Relaxed crystal structures

Hf4GaSi (P4/mcc), relaxed in r2SCAN:
{"group": "P4/mcc", "cell": {"a": 6.625, "c": 5.209}, "sites": [["Hf", "8m", 0.1583, 0.3482, 0], ["Ga", "2a", 0, 0, 0.25], ["Si", "2c", 0.5, 0.5, 0.25]]}

Ti2AlSi3 (Amm2), relaxed in r2SCAN:
{"group": "Amm2", "cell": {"a": 3.594, "b": 3.608, "c": 13.446}, "sites": [["Ti", "2a", 0, 0, 0], ["Ti", "2b", 0.5, 0, 0.1936], ["Al", "2a", 0, 0, 0.3458], ["Si", "2a", 0, 0, 0.6588], ["Si", "2b", 0.5, 0, 0.5362], ["Si", "2b", 0.5, 0, 0.8491]]}

CeThSi4 (I-4m2), relaxed in r2SCAN:
{"group": "I-4m2", "cell": {"a": 4.156, "c": 14.202}, "sites": [["Ce", "2a", 0, 0, 0], ["Th", "2c", 0, 0.5, 0.25], ["Si", "4e", 0, 0, 0.4163], ["Si", "4f", 0, 0.5, 0.666]]}

Zr4AlSi (I422), relaxed in r2SCAN:
{"group": "I422", "cell": {"a": 6.712, "c": 5.372}, "sites": [["Zr", "8j", 0.1544, 0.6544, 0.25], ["Al", "2a", 0, 0, 0], ["Si", "2b", 0, 0, 0.5]]}
